Relaxed structures from a DFT study of Ru on W's site at the 1/2⟨111⟩ edge dislocation in W (Im-3m)

They can include metastable forms and reference structures, such as a clean host or a free molecule. Learned potentials proposed many of the starting structures, and made any amorphous part.

The defect in the dipole's cell (RuW608), relaxed in PBEsol with the first 429 atoms held:
609
Lattice="39.8148 0 0 0.4843 31.2347 -2.5757 0 0 7.7272" pbc="T T T"
W 0.711 15.689 -1.291
W 3.355 15.82 -1.294
W 16.659 15.759 -1.286
W 6.01 15.929 -1.294
W 14.012 15.882 -1.284
W 8.679 15.984 -1.291
W 11.351 15.967 -1.287
W 27.293 19.743 -1.307
W 29.903 19.706 -1.28
W 32.508 19.807 -1.268
W 24.691 19.888 -1.308
W 22.074 20.048 -1.298
W 35.114 19.969 -1.275
W 37.748 20.111 -1.284
W 0.592 20.234 -1.29
W 19.429 20.182 -1.291
W 3.272 20.339 -1.292
W 16.762 20.297 -1.286
W 5.967 20.417 -1.292
W 11.377 20.444 -1.288
W 14.076 20.389 -1.286
W 8.672 20.455 -1.29
W 28.317 24.322 -1.302
W 25.301 24.433 -1.316
W 34.634 24.493 -1.264
W 22.467 24.559 -1.307
W 37.432 24.606 -1.277
W 0.388 24.712 -1.285
W 19.688 24.675 -1.297
W 3.152 24.807 -1.289
W 16.925 24.777 -1.291
W 5.909 24.88 -1.291
W 8.663 24.918 -1.29
W 11.415 24.911 -1.289
W 14.168 24.861 -1.289
W 28.538 28.661 -1.29
W 31.413 28.692 -1.287
W 25.661 28.755 -1.287
W 34.294 28.822 -1.287
W 22.781 28.905 -1.29
W 19.92 29.047 -1.291
W 37.164 28.962 -1.287
W 40.011 29.091 -1.287
W 3.028 29.21 -1.289
W 17.08 29.177 -1.29
W 5.849 29.31 -1.29
W 14.257 29.289 -1.29
W 8.653 29.368 -1.291
W 11.45 29.361 -1.29
W 31.744 24.36 -1.244
W 5.374 9.097 -0.057
W 7.901 9.272 -0.063
W 26.541 22.045 -0.076
W 0.574 0.068 -0.001
W 17.627 0.074 -0.002
W 3.426 0.197 -0.001
W 14.772 0.211 -0.003
W 6.273 0.311 -0.003
W 11.928 0.324 0
W 9.102 0.365 -0.002
W 37.372 4.295 -0.003
W 0.37 4.408 -0.006
W 3.21 4.536 -0.01
W 14.991 4.553 0.006
W 6.105 4.687 -0.01
W 12.079 4.715 -0.001
W 9.093 4.819 0
W 37.193 8.722 -0.002
W 39.901 8.827 -0.008
W 2.76 8.949 -0.023
W 10.375 9.293 0.041
W 37.052 13.234 0.002
W 39.701 13.363 0
W 2.523 13.502 -0.004
W 5.157 13.643 -0.005
W 7.801 13.742 -0.004
W 13.098 13.666 0.002
W 10.452 13.753 0
W 34.318 17.644 0.003
W 36.952 17.787 0.001
W 18.472 17.949 0.001
W 39.592 17.923 -0.003
W 2.43 18.047 -0.005
W 5.097 18.148 -0.005
W 15.82 18.071 0.002
W 7.779 18.21 -0.003
W 10.468 18.217 0
W 13.151 18.166 0.002
W 29.042 21.943 -0.008
W 23.981 22.227 -0.038
W 34.084 22.199 0.041
W 36.724 22.337 0.015
W 21.334 22.366 -0.014
W 18.644 22.481 -0.005
W 39.41 22.452 0.003
W 2.308 22.552 -0.002
W 5.031 22.632 -0.004
W 15.933 22.578 -0.001
W 7.758 22.681 -0.003
W 10.486 22.687 -0.001
W 13.212 22.651 0
W 27.516 26.477 0.012
W 30.499 26.459 -0.01
W 24.566 26.638 -0.007
W 33.462 26.607 0.008
W 21.699 26.785 -0.009
W 36.336 26.751 0.008
W 18.875 26.91 -0.005
W 39.164 26.873 0.003
W 2.158 26.983 0
W 16.072 27.02 -0.002
W 4.952 27.076 -0.002
W 7.733 27.134 -0.003
W 10.508 27.145 -0.002
W 13.285 27.104 -0.001
W 33.269 30.965 0
W 36.119 31.087 -0.002
W 38.972 31.217 -0.001
W 12.895 9.13 0.063
W 31.534 22.019 0.076
W 7.845 6.914 1.249
W 36.509 2.071 1.286
W 39.346 2.193 1.285
W 2.385 2.325 1.284
W 13.895 2.44 1.286
W 5.261 2.468 1.286
W 8.141 2.579 1.282
W 11.014 2.568 1.288
W 36.365 6.465 1.286
W 39.13 6.564 1.281
W 2.091 6.674 1.271
W 4.908 6.789 1.259
W 14.248 6.765 1.31
W 11.331 6.902 1.325
W 36.219 10.936 1.29
W 38.894 11.047 1.287
W 1.731 11.175 1.279
W 4.355 11.326 1.27
W 14.775 11.3 1.302
W 6.958 11.479 1.267
W 9.565 11.543 1.288
W 12.173 11.461 1.306
W 36.124 15.464 1.291
W 38.766 15.598 1.287
W 1.592 15.734 1.284
W 14.896 15.844 1.292
W 4.239 15.86 1.281
W 12.24 15.945 1.29
W 6.899 15.955 1.283
W 9.57 15.986 1.287
W 28.16 19.714 1.275
W 30.771 19.728 1.302
W 25.556 19.831 1.266
W 33.374 19.86 1.307
W 22.949 19.998 1.275
W 35.988 20.02 1.298
W 20.313 20.139 1.283
W 38.631 20.154 1.289
W 1.483 20.271 1.284
W 17.653 20.261 1.288
W 4.169 20.369 1.283
W 6.868 20.435 1.285
W 12.278 20.431 1.289
W 14.973 20.361 1.29
W 9.574 20.457 1.287
W 29.625 24.324 1.299
W 26.275 24.381 1.25
W 32.724 24.407 1.321
W 23.402 24.52 1.266
W 35.573 24.531 1.308
W 20.612 24.637 1.277
W 38.357 24.643 1.295
W 1.309 24.746 1.289
W 17.845 24.745 1.283
W 4.072 24.835 1.286
W 15.086 24.836 1.286
W 6.828 24.898 1.285
W 9.58 24.921 1.286
W 12.332 24.899 1.287
W 26.622 28.713 1.289
W 29.496 28.659 1.29
W 32.372 28.73 1.287
W 23.739 28.855 1.287
W 35.253 28.87 1.289
W 20.871 29.001 1.285
W 38.115 29.006 1.289
W 1.141 29.131 1.288
W 18.025 29.135 1.285
W 3.97 29.246 1.286
W 6.786 29.336 1.285
W 12.383 29.343 1.285
W 15.196 29.255 1.286
W 9.586 29.374 1.285
W 3.644 8.994 2.544
W 6.228 9.16 2.504
W 8.746 9.3 2.54
W 27.375 21.99 2.507
W 24.843 22.174 2.525
W 18.579 0.028 2.575
W 1.525 0.112 2.575
W 4.377 0.238 2.574
W 15.724 0.166 2.573
W 7.218 0.338 2.571
W 12.874 0.291 2.574
W 10.042 0.362 2.574
W 35.505 4.226 2.575
W 38.308 4.331 2.572
W 1.313 4.449 2.568
W 4.167 4.583 2.566
W 7.089 4.737 2.574
W 13.058 4.661 2.581
W 10.076 4.81 2.566
W 38.098 8.755 2.572
W 0.982 8.865 2.564
W 13.754 9.07 2.625
W 11.222 9.255 2.642
W 37.936 13.276 2.577
W 0.766 13.408 2.574
W 3.401 13.55 2.571
W 13.976 13.623 2.578
W 6.037 13.683 2.571
W 11.336 13.732 2.577
W 8.685 13.758 2.573
W 32.56 17.559 2.578
W 35.196 17.692 2.578
W 37.831 17.834 2.575
W 19.353 17.905 2.576
W 0.66 17.966 2.572
W 16.705 18.033 2.577
W 3.317 18.084 2.57
W 14.043 18.138 2.578
W 5.99 18.174 2.571
W 8.675 18.219 2.573
W 11.364 18.205 2.576
W 29.852 21.943 2.608
W 32.369 22.081 2.645
W 34.953 22.248 2.605
W 22.222 22.323 2.556
W 19.544 22.444 2.569
W 37.614 22.377 2.585
W 0.498 22.487 2.577
W 16.838 22.548 2.574
W 3.215 22.581 2.572
W 14.12 22.63 2.576
W 5.939 22.653 2.572
W 8.667 22.688 2.573
W 11.395 22.68 2.575
W 28.518 26.434 2.583
W 31.505 26.505 2.575
W 25.536 26.583 2.568
W 22.649 26.739 2.566
W 34.427 26.659 2.583
W 37.282 26.793 2.581
W 19.814 26.871 2.57
W 40.102 26.911 2.577
W 3.09 27.016 2.574
W 17.005 26.986 2.572
W 5.88 27.1 2.573
W 8.658 27.144 2.573
W 11.433 27.137 2.574
W 14.212 27.08 2.574
W 34.218 31.004 2.575
W 37.07 31.13 2.574
W 3.022 6.712 3.841
W 5.87 6.835 3.829
W 5.223 11.382 3.842
W 7.826 11.514 3.846
W 26.424 19.783 3.842
W 23.821 19.945 3.847
W 27.263 24.342 3.824
W 24.346 24.479 3.839
W 21.538 24.598 3.849
W 34.625 1.996 3.863
W 37.454 2.111 3.861
W 0.48 2.236 3.86
W 3.342 2.372 3.86
W 14.856 2.39 3.862
W 6.223 2.512 3.862
W 11.973 2.532 3.86
W 9.099 2.584 3.859
W 37.286 6.497 3.86
W 0.238 6.599 3.854
W 8.96 6.919 3.85
W 12.319 6.864 3.899
W 37.113 10.971 3.865
W 39.78 11.088 3.86
W 2.609 11.222 3.852
W 13.041 11.413 3.883
W 10.437 11.53 3.874
W 34.358 15.382 3.868
W 37.005 15.508 3.865
W 39.646 15.643 3.862
W 2.473 15.778 3.858
W 15.778 15.802 3.867
W 5.124 15.897 3.857
W 13.127 15.916 3.867
W 7.788 15.974 3.86
W 10.46 15.981 3.864
W 29.031 19.7 3.86
W 31.639 19.763 3.882
W 34.242 19.916 3.879
W 21.195 20.095 3.856
W 36.866 20.067 3.87
W 18.542 20.222 3.863
W 39.518 20.195 3.863
W 2.377 20.306 3.859
W 15.868 20.331 3.865
W 5.068 20.395 3.859
W 7.77 20.447 3.861
W 13.178 20.412 3.865
W 10.476 20.453 3.863
W 30.748 24.329 3.899
W 33.686 24.453 3.89
W 36.505 24.568 3.879
W 18.767 24.71 3.857
W 39.28 24.678 3.868
W 2.231 24.778 3.863
W 16.005 24.808 3.861
W 4.99 24.859 3.861
W 7.746 24.911 3.861
W 10.498 24.919 3.862
W 13.25 24.882 3.862
W 27.58 28.676 3.862
W 30.454 28.664 3.868
W 24.7 28.804 3.863
W 33.333 28.774 3.864
W 36.209 28.917 3.865
W 21.824 28.954 3.861
W 39.063 29.049 3.864
W 18.971 29.092 3.86
W 2.086 29.171 3.863
W 16.137 29.217 3.861
W 4.91 29.28 3.861
W 13.319 29.319 3.861
W 7.72 29.356 3.861
W 10.518 29.371 3.861
W 16.676 0.12 5.149
W 5.325 0.277 5.149
W 13.822 0.253 5.149
W 8.161 0.356 5.148
W 36.438 4.259 5.149
W 39.246 4.369 5.146
W 2.259 4.491 5.142
W 5.133 4.634 5.141
W 11.078 4.768 5.137
W 39.001 8.79 5.146
W 1.873 8.905 5.135
W 4.513 9.043 5.108
W 7.064 9.223 5.073
W 1.645 13.455 5.149
W 4.278 13.598 5.146
W 6.918 13.717 5.147
W 38.711 17.879 5.149
W 1.544 18.008 5.147
W 4.206 18.118 5.146
W 6.884 18.195 5.147
W 28.222 21.951 5.107
W 25.703 22.115 5.086
W 23.107 22.277 5.124
W 20.442 22.406 5.141
W 17.742 22.515 5.148
W 4.122 22.608 5.147
W 6.848 22.669 5.148
W 29.501 26.424 5.149
W 23.604 26.691 5.143
W 20.755 26.829 5.144
W 17.939 26.949 5.147
W 6.806 27.119 5.148
W 9.583 27.148 5.149
W 15.141 27.052 5.149
W 39.438 0.025 5.15
W 2.475 0.155 5.151
W 10.984 0.347 5.151
W 14.028 4.606 5.156
W 8.095 4.783 5.159
W 12.057 9.2 5.225
W 9.556 9.3 5.156
W 36.167 13.195 5.154
W 38.819 13.319 5.152
W 14.854 13.577 5.154
W 12.218 13.703 5.154
W 9.568 13.762 5.15
W 33.439 17.599 5.154
W 36.074 17.739 5.153
W 17.589 17.992 5.153
W 14.932 18.106 5.154
W 9.572 18.221 5.15
W 12.259 18.189 5.153
W 30.696 21.97 5.212
W 33.223 22.145 5.207
W 35.836 22.293 5.172
W 38.511 22.415 5.157
W 1.403 22.52 5.151
W 15.027 22.606 5.151
W 9.577 22.69 5.15
W 12.304 22.668 5.151
W 26.515 26.529 5.15
W 32.489 26.555 5.159
W 35.384 26.706 5.16
W 38.225 26.834 5.155
W 1.223 26.947 5.152
W 4.022 27.047 5.15
W 12.358 27.123 5.15
W 32.322 30.931 5.152
W 35.168 31.045 5.15
W 38.021 31.173 5.15
W 35.567 2.032 6.438
W 38.399 2.151 6.436
W 1.431 2.28 6.436
W 15.814 2.339 6.439
W 4.301 2.42 6.437
W 12.933 2.49 6.436
W 7.182 2.55 6.436
W 10.057 2.582 6.439
W 38.208 6.53 6.435
W 1.163 6.636 6.426
W 3.961 6.749 6.413
W 6.849 6.882 6.393
W 38.005 11.008 6.439
W 0.849 11.131 6.433
W 3.483 11.273 6.424
W 6.089 11.435 6.417
W 8.694 11.537 6.429
W 35.241 15.422 6.443
W 37.886 15.553 6.44
W 13.293 6.811 6.466
W 10.273 6.922 6.451
W 13.906 11.357 6.457
W 11.304 11.501 6.455
W 19.299 15.621 -1.288
W 26.237 4.124 -0.001
W 29.007 4.102 -0.003
W 31.787 4.124 0.002
W 23.455 4.192 0.002
W 34.573 4.195 0
W 20.659 4.297 0.002
W 17.841 4.416 0.005
W 23.584 8.638 -0.028
W 26.295 8.575 0.013
W 29.009 8.553 0.006
W 31.744 8.574 0.003
W 34.473 8.634 0.003
W 20.858 8.728 0
W 18.155 8.838 0.007
W 15.491 8.968 0.025
W 29.019 13.015 -0.004
W 31.71 13.046 0.003
W 23.663 13.139 -0.002
W 26.335 13.05 -0.004
W 34.389 13.124 0.003
W 21.008 13.25 -0.004
W 18.364 13.384 -0.001
W 15.732 13.527 0.002
W 26.378 17.538 -0.004
W 29.027 17.48 -0.001
W 31.678 17.524 0.003
W 23.742 17.667 -0.004
W 21.111 17.811 -0.002
W 27.611 30.897 -0.001
W 30.434 30.888 0.001
W 24.773 30.993 0
W 21.92 31.124 0
W 25.276 1.926 1.288
W 28.077 1.874 1.289
W 30.873 1.889 1.287
W 22.459 2.029 1.288
W 33.684 1.963 1.288
W 19.626 2.154 1.29
W 16.771 2.291 1.288
W 28.096 6.327 1.289
W 30.848 6.333 1.29
W 22.594 6.438 1.289
W 25.346 6.367 1.288
W 33.604 6.384 1.289
W 19.832 6.534 1.291
W 17.06 6.646 1.3
W 25.418 10.825 1.285
W 28.117 10.787 1.288
W 30.823 10.794 1.291
W 33.526 10.847 1.291
W 22.73 10.911 1.284
W 20.056 11.02 1.285
W 17.403 11.149 1.293
W 25.469 15.327 1.283
W 28.134 15.259 1.286
W 30.806 15.267 1.289
W 33.472 15.345 1.292
W 22.819 15.439 1.283
W 20.179 15.575 1.287
W 17.54 15.713 1.29
W 27.164 4.105 2.574
W 29.936 4.101 2.577
W 32.715 4.143 2.577
W 24.385 4.167 2.576
W 21.597 4.265 2.581
W 18.784 4.374 2.579
W 15.947 4.505 2.582
W 24.472 8.614 2.562
W 27.186 8.563 2.602
W 29.925 8.555 2.578
W 32.656 8.59 2.579
W 21.768 8.695 2.571
W 35.379 8.661 2.577
W 19.055 8.8 2.58
W 16.376 8.921 2.593
W 27.232 13.038 2.571
W 29.919 13.022 2.577
W 24.554 13.101 2.572
W 32.606 13.068 2.579
W 21.895 13.205 2.576
W 35.279 13.158 2.579
W 19.245 13.338 2.573
W 16.609 13.479 2.577
W 27.261 17.511 2.572
W 29.911 17.483 2.576
W 24.621 17.619 2.571
W 21.989 17.764 2.573
W 28.553 30.882 2.576
W 31.377 30.904 2.578
W 25.721 30.952 2.575
W 22.872 31.079 2.576
W 20.016 31.217 2.575
W 26.211 1.902 3.865
W 29.01 1.87 3.865
W 31.808 1.907 3.864
W 23.4 1.991 3.864
W 20.572 2.111 3.864
W 17.725 2.244 3.864
W 26.266 6.336 3.857
W 29.011 6.325 3.868
W 31.766 6.346 3.865
W 23.529 6.427 3.874
W 34.524 6.407 3.864
W 20.754 6.501 3.867
W 17.985 6.607 3.872
W 15.195 6.724 3.884
W 26.32 10.82 3.857
W 29.016 10.783 3.867
W 31.725 10.807 3.866
W 23.637 10.862 3.868
W 34.426 10.873 3.867
W 20.946 10.982 3.862
W 18.285 11.105 3.866
W 15.65 11.246 3.875
W 26.356 15.296 3.86
W 29.026 15.255 3.863
W 31.696 15.287 3.866
W 23.7 15.399 3.858
W 21.058 15.528 3.86
W 18.419 15.667 3.864
W 22.655 8.664 5.149
W 25.444 13.071 5.148
W 22.778 13.169 5.147
W 20.126 13.293 5.149
W 28.144 17.489 5.149
W 25.499 17.577 5.147
W 22.866 17.715 5.147
W 25.312 4.145 5.151
W 28.086 4.101 5.152
W 30.861 4.11 5.153
W 22.526 4.226 5.151
W 33.642 4.168 5.152
W 19.722 4.335 5.154
W 16.897 4.46 5.158
Ru 25.384 8.593 5.152
W 28.119 8.553 5.153
W 30.839 8.563 5.156
W 33.562 8.611 5.154
W 36.287 8.691 5.152
W 19.952 8.763 5.151
W 17.266 8.878 5.163
W 14.617 9.017 5.187
W 28.125 13.023 5.151
W 30.815 13.031 5.153
W 33.498 13.093 5.154
W 17.487 13.43 5.151
W 30.796 17.499 5.153
W 20.233 17.859 5.151
W 26.666 30.922 5.15
W 29.493 30.878 5.152
W 23.822 31.034 5.153
W 20.969 31.171 5.152
W 27.145 1.884 6.439
W 29.941 1.877 6.441
W 32.745 1.933 6.439
W 24.339 1.957 6.439
W 21.515 2.069 6.44
W 18.677 2.198 6.441
W 29.929 6.326 6.44
W 24.427 6.374 6.446
W 27.164 6.351 6.431
W 32.686 6.362 6.442
W 35.442 6.435 6.439
W 21.677 6.469 6.438
W 18.91 6.57 6.446
W 27.203 10.777 6.429
W 29.92 10.787 6.44
W 32.627 10.826 6.443
W 21.84 10.944 6.434
W 24.516 10.861 6.441
W 35.322 10.903 6.442
W 19.17 11.061 6.44
W 16.523 11.196 6.447
W 27.244 15.275 6.436
W 29.916 15.256 6.441
W 32.585 15.313 6.443
W 24.584 15.359 6.434
W 21.937 15.485 6.435
W 16.128 6.685 6.456

The defect in the perfect supercell (RuW215), relaxed in PBEsol with the first 40 atoms held:
216
Lattice="21.8559 0 0 10.9279 20.0759 3.8636 0 0 7.7272" pbc="T T T"
W 13.66 0 0
W 14.571 0 2.576
W 14.571 8.923 2.576
W 9.107 13.384 2.576
W 11.839 13.384 2.576
W 14.571 13.384 2.576
W 17.303 13.384 2.576
W 13.66 2.231 3.864
W 13.66 6.692 3.864
W 13.66 11.153 3.864
W 21.856 15.615 3.864
W 24.588 15.615 3.864
W 27.32 15.615 3.864
W 12.749 0 5.152
W 12.749 8.923 5.152
W 10.017 13.384 5.152
W 12.749 13.384 5.152
W 15.481 13.384 5.152
W 18.213 13.384 5.152
W 23.677 17.845 5.152
W 26.409 17.845 5.152
W 11.839 11.153 6.439
W 14.571 11.153 6.439
W 20.035 15.615 6.439
W 22.767 15.615 6.439
W 25.499 15.615 6.439
W 28.231 15.615 6.439
W 13.66 8.923 7.727
W 10.928 13.384 7.727
W 13.66 13.384 7.727
W 16.392 13.384 7.727
W 24.588 17.845 7.727
W 12.749 11.153 9.015
W 15.481 11.153 9.015
W 20.945 15.615 9.015
W 23.677 15.615 9.015
W 26.409 15.615 9.015
W 29.141 15.615 9.015
W 22.767 17.845 10.303
W 25.499 17.845 10.303
W 0.003 0.003 0.001
W 2.732 0.007 0.001
W 5.462 0.004 0.001
W 8.194 0.003 0.001
W 10.928 0.001 0.001
W 16.393 0.001 0
W 19.127 0.002 0
W 1.819 2.221 1.296
W 7.283 2.233 1.288
W 10.017 2.23 1.29
W 12.749 2.232 1.288
W 15.482 2.231 1.288
W 18.217 2.232 1.288
W 20.953 2.235 1.285
W 4.538 2.251 1.281
W 7.283 6.69 1.288
W 10.017 6.693 1.29
W 12.749 6.692 1.289
W 15.482 6.692 1.288
W 18.216 6.691 1.288
W 23.675 6.699 1.294
W 22.783 4.46 2.55
W 0.911 -0.001 2.579
W 3.643 0.005 2.575
W 6.37 0.008 2.574
W 9.105 0.001 2.577
W 11.839 0 2.577
W 17.303 0.001 2.576
W 20.037 0.003 2.575
W 3.647 4.462 2.591
W 6.365 4.462 2.582
W 9.104 4.462 2.577
W 11.838 4.462 2.576
W 14.572 4.462 2.576
W 17.303 4.461 2.575
W 20.039 4.461 2.575
W 6.37 8.916 2.573
W 9.105 8.921 2.577
W 11.838 8.923 2.577
W 17.303 8.922 2.576
W 20.036 8.92 2.576
W 22.767 8.922 2.578
W 25.498 8.919 2.576
W 20.035 13.383 2.576
W 22.767 13.384 2.576
W 25.498 13.382 2.576
W 28.23 13.383 2.576
W 2.733 2.238 3.865
W 5.462 2.234 3.864
W 8.194 2.233 3.866
W 10.927 2.232 3.865
W 16.394 2.231 3.863
W 19.127 2.233 3.862
W 21.859 2.232 3.865
W 5.462 6.69 3.864
W 8.193 6.69 3.866
W 10.927 6.691 3.865
W 16.394 6.691 3.864
W 19.127 6.69 3.863
W 21.859 6.688 3.865
W 24.588 6.685 3.865
W 8.195 11.152 3.863
W 10.927 11.153 3.864
W 16.393 11.153 3.864
W 19.126 11.151 3.865
W 21.857 11.151 3.864
W 24.588 11.153 3.864
W 27.32 11.151 3.864
W 10.929 15.617 3.864
W 13.66 15.614 3.864
W 16.392 15.616 3.864
W 19.123 15.616 3.864
W 30.052 15.615 3.863
W 20.956 4.461 5.147
W 23.675 4.461 5.139
W 1.823 0.004 5.153
W 4.554 0.001 5.15
W 7.285 0.003 5.153
W 10.017 0.001 5.152
W 15.482 0 5.151
W 18.215 0.001 5.151
W 20.951 0.007 5.155
W 4.539 4.463 5.18
W 7.283 4.462 5.154
W 10.018 4.462 5.153
W 12.749 4.461 5.152
W 15.482 4.461 5.152
W 18.217 4.461 5.151
W 7.284 8.921 5.153
W 10.017 8.922 5.152
W 15.482 8.922 5.151
W 18.215 8.922 5.151
W 20.951 8.915 5.155
W 23.678 8.918 5.153
W 26.41 8.923 5.15
W 7.285 13.383 5.152
W 20.946 13.383 5.152
W 23.678 13.382 5.152
W 26.41 13.384 5.151
W 10.017 17.846 5.152
W 12.75 17.848 5.151
W 15.481 17.848 5.151
W 18.212 17.848 5.152
W 20.944 17.847 5.151
W 29.142 17.846 5.152
W 3.647 2.223 6.435
W 6.37 2.235 6.444
W 9.105 2.232 6.441
W 11.839 2.231 6.44
W 14.572 2.231 6.44
W 17.304 2.231 6.438
W 20.038 2.233 6.441
W 22.784 2.251 6.449
W 6.369 6.688 6.445
W 9.104 6.691 6.441
W 11.839 6.692 6.44
W 14.572 6.691 6.44
W 17.304 6.692 6.439
W 20.039 6.69 6.441
W 22.784 6.672 6.449
W 25.502 6.702 6.433
W 6.375 11.153 6.439
W 9.106 11.153 6.439
W 17.304 11.152 6.44
W 20.036 11.151 6.439
W 22.768 11.151 6.44
W 25.498 11.151 6.441
W 9.107 15.616 6.439
W 11.838 15.615 6.44
W 14.57 15.617 6.44
W 17.302 15.616 6.44
Ru 2.733 4.46 7.729
W 5.475 4.463 7.729
W 8.199 4.461 7.731
W 10.926 4.462 7.728
W 13.661 4.461 7.728
W 16.395 4.461 7.728
W 19.123 4.462 7.725
W 21.847 4.461 7.727
W 5.462 8.919 7.729
W 8.194 8.921 7.728
W 10.927 8.922 7.728
W 16.393 8.922 7.727
W 19.127 8.92 7.728
W 21.858 8.919 7.727
W 24.588 8.916 7.728
W 8.196 13.384 7.728
W 19.125 13.383 7.727
W 21.857 13.383 7.727
W 24.588 13.384 7.727
W 27.319 13.382 7.728
W 10.928 17.848 7.728
W 13.66 17.846 7.728
W 16.392 17.848 7.728
W 19.122 17.848 7.726
W 21.855 17.846 7.727
W 27.321 17.846 7.728
W 30.053 17.847 7.729
W 4.538 6.672 9.007
W 20.951 6.688 9.013
W 7.284 11.151 9.016
W 10.016 11.152 9.015
W 18.214 11.152 9.016
W 20.946 11.152 9.015
W 23.678 11.151 9.015
W 26.409 11.152 9.015
W 10.018 15.616 9.015
W 12.75 15.617 9.015
W 15.482 15.615 9.015
W 18.213 15.616 9.015
W 11.839 17.847 10.304
W 14.57 17.848 10.304
W 17.302 17.847 10.303
W 20.034 17.846 10.303
W 28.232 17.847 10.303
W 30.964 17.848 10.303
